Relaxed structures: Im-3m Ta(110) on Cmcm BaPdS2(110)

9 cells of Ta(110) on 2 of BaPdS2(110), with [1-13] along [001]; the film is strained by +3.7% and −1.1% in the plane and −1.6% along its normal. The learned potential PET-MAD placed the film on the substrate, for up to three pairs of terminations. DFT then relaxed up to 6 Å on each side of the interface, with the rest of the substrate held and the rest of the film rigid, and the same atoms of each slab alone.

The interface (Ba16Pd16S32Ta45), relaxed in r2SCAN+rVV10:
109
Lattice="5.6048 0 0 0 12.6375 0 0 0 46.08" pbc="T T F"
S 4.204 4.353 6.997
S 4.204 10.671 6.997
Ba 4.206 1.13 7.207
Ba 4.206 7.449 7.207
S 1.404 6.271 8.028
S 1.404 12.589 8.028
Pd 0.011 4.503 8.873
Pd 2.798 4.508 8.877
Pd 0.011 10.822 8.873
Pd 2.798 10.827 8.877
S 4.206 2.796 9.745
S 4.206 9.114 9.745
S 1.402 4.587 10.825
S 1.402 10.906 10.825
Ba 1.404 1.384 10.929
Ba 1.404 7.703 10.929
Ba 4.204 4.122 12.633
Ba 4.204 10.44 12.633
S 4.204 0.945 12.723
S 4.204 7.264 12.723
S 1.401 2.681 13.826
S 1.401 8.999 13.826
Pd 0 0.95 14.633
Pd 2.802 0.95 14.633
Pd 0 7.269 14.633
Pd 2.802 7.269 14.633
S 4.204 5.538 15.439
S 4.204 11.857 15.439
S 1.401 0.955 16.542
S 1.401 7.274 16.542
Ba 1.401 4.097 16.632
Ba 1.401 10.416 16.632
Ba 4.204 0.487 18.354
S 4.204 3.629 18.444
Ba 4.204 6.806 18.354
S 4.204 9.948 18.444
S 1.401 5.365 19.546
S 1.401 11.684 19.546
Pd 0 3.634 20.353
Pd 2.802 3.634 20.353
Pd 0 9.953 20.353
Pd 2.802 9.953 20.353
S 4.204 1.904 21.16
S 4.204 8.223 21.16
S 1.401 3.639 22.262
S 1.401 9.958 22.262
Ba 1.401 0.463 22.353
Ba 1.401 6.782 22.353
Ba 4.232 3.19 23.873
Ba 4.043 9.51 23.921
S 3.848 6.197 24.371
S 4.477 12.583 24.486
S 1.83 2.272 25.474
S 0.56 8.552 25.843
Ba 1.312 5.432 26.148
Pd 5.28 1.508 26.311
Ba 1.133 11.529 26.401
Pd 3.97 7.403 26.511
Pd 2.979 1.48 27.586
Pd 5.423 8.857 28.166
S 4.873 5.164 28.346
S 3.594 11.921 28.268
S 0.651 1.949 28.394
S 2.415 7.192 28.427
Ta 4.888 0.861 30.028
Ta 0.609 6.507 30.019
Ta 2.5 2.342 30.139
Ta 0.013 3.665 30.119
Ta 3.124 5.129 30.068
Ta 4.549 10.672 30.119
Ta 1.86 12.1 30.089
Ta 3.884 7.973 30.163
Ta 1.414 9.326 30.151
Ta 3.423 0.188 32.355
Ta 0.932 1.608 32.36
Ta 4.052 2.997 32.391
Ta 1.585 4.42 32.378
Ta 4.697 5.812 32.352
Ta 2.229 7.213 32.387
Ta 5.381 8.632 32.41
Ta 2.874 10.022 32.388
Ta 0.367 11.453 32.391
Ta 5.016 0.913 34.66
Ta 2.525 2.317 34.66
Ta 0.034 3.721 34.66
Ta 3.148 5.125 34.66
Ta 0.657 6.529 34.66
Ta 3.771 7.933 34.66
Ta 1.28 9.338 34.66
Ta 4.394 10.742 34.66
Ta 1.903 12.146 34.66
Ta 3.459 0.211 36.991
Ta 0.968 1.616 36.991
Ta 4.082 3.02 36.991
Ta 1.591 4.424 36.991
Ta 4.704 5.828 36.991
Ta 2.213 7.232 36.991
Ta 5.327 8.636 36.991
Ta 2.836 10.041 36.991
Ta 0.345 11.445 36.991
Ta 5.014 0.909 39.15
Ta 2.523 2.313 39.15
Ta 0.032 3.717 39.15
Ta 3.146 5.122 39.15
Ta 0.655 6.526 39.15
Ta 3.769 7.93 39.15
Ta 1.278 9.334 39.15
Ta 4.391 10.738 39.15
Ta 1.9 12.143 39.15

The strained slab of Im-3m Ta(110) alone (Ta45), relaxed in r2SCAN+rVV10:
45
Lattice="5.6048 0 0 0 12.6375 0 0 0 22.4" pbc="T T F"
Ta 4.951 0.853 6.698
Ta 2.46 2.257 6.698
Ta 5.574 3.661 6.698
Ta 3.083 5.065 6.698
Ta 0.592 6.469 6.698
Ta 3.706 7.874 6.698
Ta 1.214 9.278 6.698
Ta 4.329 10.682 6.698
Ta 1.838 12.086 6.699
Ta 3.394 0.151 8.898
Ta 0.903 1.555 8.898
Ta 4.017 2.959 8.898
Ta 1.526 4.363 8.898
Ta 4.64 5.767 8.898
Ta 2.149 7.172 8.898
Ta 5.262 8.576 8.898
Ta 2.771 9.98 8.897
Ta 0.28 11.384 8.898
Ta 4.951 0.853 11.201
Ta 2.46 2.257 11.201
Ta 5.574 3.661 11.201
Ta 3.083 5.065 11.201
Ta 0.592 6.47 11.201
Ta 3.705 7.874 11.201
Ta 1.214 9.278 11.201
Ta 4.328 10.682 11.201
Ta 1.837 12.086 11.201
Ta 3.393 0.152 13.533
Ta 0.902 1.556 13.533
Ta 4.016 2.96 13.533
Ta 1.525 4.364 13.533
Ta 4.639 5.769 13.533
Ta 2.148 7.173 13.533
Ta 5.262 8.577 13.533
Ta 2.771 9.981 13.533
Ta 0.28 11.385 13.533
Ta 4.949 0.85 15.692
Ta 2.458 2.254 15.692
Ta 5.572 3.658 15.692
Ta 3.081 5.062 15.692
Ta 0.59 6.466 15.692
Ta 3.703 7.87 15.692
Ta 1.212 9.275 15.692
Ta 4.326 10.679 15.692
Ta 1.835 12.083 15.692
